Relaxed crystal structures

Sr4OCl6 (P63mc), relaxed in r2SCAN+rVV10:
{"group": "P6_3mc", "cell": {"a": 9.437, "c": 7.163}, "sites": [["Sr", "2b", "1/3", "2/3", 0], ["Sr", "6c", 0.1964, 0.8036, 0.4314], ["O", "2b", "1/3", "2/3", 0.327], ["Cl", "6c", 0.14, 0.86, 0.039], ["Cl", "6c", 0.4673, 0.5327, 0.7197]]}

Sr4OBr6 (P63mc), relaxed in r2SCAN+rVV10:
{"group": "P6_3mc", "cell": {"a": 9.836, "c": 7.522}, "sites": [["Sr", "2b", "1/3", "2/3", 0], ["Sr", "6c", 0.2002, 0.7998, 0.4136], ["O", "2b", "1/3", "2/3", 0.314], ["Br", "6c", 0.1373, 0.8627, 0.0272], ["Br", "6c", 0.4665, 0.5335, 0.7097]]}

Ca4OF6 (P63mc), relaxed in r2SCAN+rVV10:
{"group": "P6_3mc", "cell": {"a": 7.735, "c": 5.801}, "sites": [["Ca", "2b", "1/3", "2/3", 0], ["Ca", "6c", 0.1845, 0.8155, 0.4872], ["O", "2b", "1/3", "2/3", 0.3628], ["F", "6c", 0.1397, 0.8603, 0.0886], ["F", "6c", 0.4626, 0.5374, 0.7516]]}

Be4OF6 (P63mc), relaxed in r2SCAN+rVV10:
{"group": "P6_3mc", "cell": {"a": 5.368, "c": 8.812}, "sites": [["Be", "2a", 0, 0, 0.44], ["Be", "6c", 0.1654, 0.8346, 0.6887], ["O", "2a", 0, 0, 0.2576], ["F", "6c", 0.4876, 0.5124, 0.7349], ["F", "6c", 0.1528, 0.8472, 0.5121]]}

Mg4OF6 (P63mc), relaxed in r2SCAN+rVV10:
{"group": "P6_3mc", "cell": {"a": 7.012, "c": 5.178}, "sites": [["Mg", "2b", "1/3", "2/3", 0], ["Mg", "6c", 0.1846, 0.8154, 0.4898], ["O", "2b", "1/3", "2/3", 0.3579], ["F", "6c", 0.1282, 0.8718, 0.1035], ["F", "6c", 0.4578, 0.5422, 0.7707]]}

Li6OF4 (R-3m), relaxed in r2SCAN+rVV10:
{"group": "R-3m", "cell": {"a": 3.239, "c": 32.542}, "sites": [["Li", "6c", 0, 0, 0.0727], ["Li", "6c", 0, 0, 0.1972], ["Li", "6c", 0, 0, 0.3151], ["O", "3a", 0, 0, 0], ["F", "6c", 0, 0, 0.1357], ["F", "6c", 0, 0, 0.2584]]}

LiF (P63/mmc), relaxed in r2SCAN+rVV10:
{"group": "P6_3/mmc", "cell": {"a": 3.267, "c": 3.986}, "sites": [["Li", "2c", "1/3", "2/3", 0.25], ["F", "2d", "1/3", "2/3", 0.75]]}

Li6OF4 (R-3m), relaxed in r2SCAN+rVV10:
{"group": "R-3m", "cell": {"a": 3.246, "c": 64.359}, "sites": [["O", "6c", 0, 0, 0.6872], ["Li", "6c", 0, 0, 0.3435], ["Li", "6c", 0, 0, 0.0296], ["Li", "6c", 0, 0, 0.7237], ["Li", "6c", 0, 0, 0.0891], ["Li", "6c", 0, 0, 0.7867], ["Li", "6c", 0, 0, 0.1511], ["F", "6c", 0, 0, 0.0582], ["F", "6c", 0, 0, 0.7556], ["F", "6c", 0, 0, 0.12], ["F", "6c", 0, 0, 0.8178]]}

Be4OF6 (P42/nmc), relaxed in r2SCAN+rVV10:
{"group": "P4_2/nmc", "origin": 2, "cell": {"a": 5.255, "c": 7.404}, "sites": [["Be", "8g", 0.25, 0.5035, 0.1155], ["O", "2a", 0.75, 0.25, 0.75], ["F", "4d", 0.25, 0.25, 0.2216], ["F", "8e", 0, 0, 0]]}

BeF2 (Fd-3m), relaxed in r2SCAN+rVV10:
{"group": "Fd-3m", "origin": 2, "cell": {"a": 7.115}, "sites": [["Be", "8a", 0.125, 0.125, 0.125], ["F", "16c", 0, 0, 0]]}

Be4OF6 (R3), relaxed in r2SCAN+rVV10:
{"group": "R3", "cell": {"a": 7.154, "c": 6.68}, "sites": [["O", "3a", 0, 0, 0], ["Be", "3a", 0, 0, 0.2521], ["Be", "9b", 0.7634, 0.8091, 0.9249], ["F", "9b", 0.2312, 0.1648, 0.3239], ["F", "9b", 0.7414, 0.7884, 0.6943]]}

Be4OF6 (Pmn21), relaxed in r2SCAN+rVV10:
{"group": "Pmn2_1", "cell": {"a": 5.374, "b": 4.394, "c": 9.198}, "sites": [["O", "2a", 0, 0.0315, 0], ["Be", "2a", 0, 0.3971, -0.0007], ["Be", "2a", 0, 0.8963, 0.1688], ["Be", "4b", 0.2488, 0.8964, 0.9161], ["F", "2a", 0, 0.016, 0.489], ["F", "4b", 0.2333, -0.0005, 0.2552], ["F", "2a", 0, 0.5427, 0.1543], ["F", "4b", 0.2286, 0.5416, 0.9211]]}

Be4OF6 (P6mm), relaxed in r2SCAN+rVV10:
{"group": "P6mm", "cell": {"a": 7.802, "c": 4.396}, "sites": [["O", "2b", "1/3", "2/3", 0], ["Be", "2b", "1/3", "2/3", 0.3649], ["Be", "6e", 0.2186, 0.7814, 0.865], ["F", "6e", 0.2277, 0.7723, 0.5102], ["F", "6d", 0.3229, 0, 0.9645]]}

Be4OF6 (P21), relaxed in r2SCAN:
{"group": "P2_1", "cell": {"a": 7.203, "b": 4.395, "c": 7.165, "beta": 112.91}, "sites": [["O", "2a", 0.1075, 0, 0.1024], ["Be", "2a", 0.097, 0.368, 0.0884], ["Be", "2a", 0.3097, 0.8641, 0.0731], ["Be", "2a", 0.0974, 0.8673, 0.3164], ["Be", "2a", 0.2928, 0.2031, 0.6952], ["F", "2a", 0.28, 0.5092, 0.0561], ["F", "2a", 0.1114, 0.5134, 0.2926], ["F", "2a", 0.3184, -0.0158, 0.8746], ["F", "2a", 0.8925, 0.9124, 0.3382], ["F", "2a", 0.2637, 0, 0.5074], ["F", "2a", 0.5158, 0.9058, 0.2522]]}

Be4OF6 (C2), relaxed in r2SCAN:
{"group": "C2", "cell": {"a": 13.452, "b": 4.405, "c": 7.19, "beta": 97.44}, "sites": [["O", "4c", 0.8004, 0, 0.9493], ["Be", "4c", 0.7987, 0.3684, 0.957], ["Be", "4c", 0.903, 0.8656, 0.0774], ["Be", "4c", 0.792, 0.8657, 0.7312], ["Be", "4c", 0.8975, 0.1818, 0.4488], ["F", "4c", 0.8944, 0.5107, 0.0705], ["F", "4c", 0.7999, 0.5119, 0.7586], ["F", "2a", 0, 0.9609, 0], ["F", "4c", 0.9073, 0.9627, 0.2834], ["F", "4c", 0.6878, 0.913, 0.6134], ["F", "4c", 0.8734, -0.0111, 0.6197], ["F", "2b", 0, 0.3414, 0.5]]}

Be4OF6 (C2), relaxed in r2SCAN+rVV10:
{"group": "C2", "cell": {"a": 13.378, "b": 4.379, "c": 7.156, "beta": 97.66}, "sites": [["O", "4c", 0.8004, 0, 0.9501], ["Be", "4c", 0.7992, 0.3692, 0.9576], ["Be", "4c", 0.9036, 0.8667, 0.0794], ["Be", "4c", 0.7931, 0.8674, 0.7313], ["Be", "4c", 0.8977, 0.1881, 0.4504], ["F", "4c", 0.8956, 0.51, 0.0731], ["F", "4c", 0.8008, 0.5117, 0.758], ["F", "2a", 0, 0.9646, 0], ["F", "4c", 0.9077, 0.9655, 0.2858], ["F", "4c", 0.6888, 0.9181, 0.6116], ["F", "4c", 0.8757, -0.0078, 0.6224], ["F", "2b", 0, 0.354, 0.5]]}
